Relaxed point defects in Sr2V2O7 (P-1)

Each is one defect in a periodic cell, named by the atoms that it adds and removes. Nearby atoms may have rearranged, and its site needn't be the most stable one. Unless it was free, the lattice is the bulk crystal's, which may come from another functional.

One interstitial Li atom (LiO56Sr16V16, net moment 1 μB), relaxed in r2SCAN with the lattice free:
89
Lattice="-6.9801 -7.099 -0.0259 -7.2065 7.098 0.0169 8.1417 -12.1192 -12.8258" pbc="T T T"
O 0.499 -14.188 -12.435
O 0.444 -7.011 -12.42
O -1.245 -9.457 -12.292
O -1.095 -16.569 -12.241
O -3.838 -12.09 -12.149
O 3.26 -12.104 -12.132
Li -2.888 -8.632 -12.024
V -4.94 -10.86 -11.744
V 2.182 -10.866 -11.677
V -0.573 -15.224 -11.411
V -0.571 -8.137 -11.366
Sr 5.545 -11.694 -11.101
Sr -1.55 -11.614 -11.103
O -4.086 -9.666 -10.93
O -2.063 -7.299 -10.865
O -1.855 -14.294 -10.801
O 0.955 -11.586 -10.767
Sr 2.581 -7.157 -10.811
O 2.999 -9.817 -10.687
O 0.846 -4.38 -10.729
Sr 2.47 -13.997 -10.592
O -6.833 -8.506 -10.052
O 0.375 -8.419 -9.975
O -3.023 -12.456 -9.185
O -3.078 -5.439 -9.12
O -1.395 -10.376 -8.659
O -1.492 -3.309 -8.593
Sr -5.848 -10.378 -8.375
Sr 1.266 -10.325 -8.417
O -4.311 -8.077 -8.374
O 2.826 -7.991 -8.406
O -6.001 -5.961 -8.352
O 1.037 -5.88 -8.269
Sr -8.796 -7.844 -8.188
Sr -1.682 -7.819 -8.236
V -2.439 -11.516 -7.932
V -2.538 -4.443 -7.88
V -5.37 -7.178 -7.408
V 1.727 -7.134 -7.438
O -3.703 -10.807 -7.097
O -3.822 -3.714 -7.095
O -6.601 -8.25 -6.956
O 0.525 -8.237 -6.973
O -8.693 -5.546 -6.869
O -1.615 -5.547 -6.795
O -4.424 -6.564 -5.988
O 2.662 -6.563 -5.982
O -6.583 -3.835 -5.86
O -2.212 -8.429 -5.803
O 0.507 -3.831 -5.815
O -2.346 -1.335 -5.754
V -7.786 -4.948 -5.401
V -0.686 -4.947 -5.346
V -3.463 -7.711 -4.96
V -3.602 -0.606 -4.925
Sr -4.367 -4.293 -4.685
O -7.079 -6.182 -4.559
Sr 2.709 -4.307 -4.64
O 0.036 -6.166 -4.491
O -8.883 -4.106 -4.421
O -1.778 -4.092 -4.372
Sr -7.312 -1.708 -4.425
Sr -0.235 -1.719 -4.376
O -4.512 -8.849 -4.243
O -4.646 -1.749 -4.207
O -2.863 -6.776 -3.715
O -3.007 0.337 -3.682
O -6.365 -3.613 -2.804
O -6.44 3.516 -2.699
O -6.763 -7.707 -2.086
O -4.145 -4.995 -2.107
O -9.018 -2.293 -2.121
O -1.955 -2.294 -2.072
Sr -8.684 -4.945 -2.015
O -6.867 -0.643 -2.021
O -4.228 2.123 -2.043
Sr -8.756 2.219 -1.943
Sr -11.476 -0.618 -1.78
Sr -4.342 -0.648 -1.735
V -5.442 -4.096 -1.501
V -5.484 3.062 -1.394
V -8.158 -1.251 -1.147
V -1.044 -1.233 -1.133
O -9.229 0.008 -0.725
O -2.143 0.029 -0.704
O -4.866 -2.808 -0.572
O -6.509 -5.12 -0.475
O -4.9 4.371 -0.539
O -6.573 2.077 -0.338
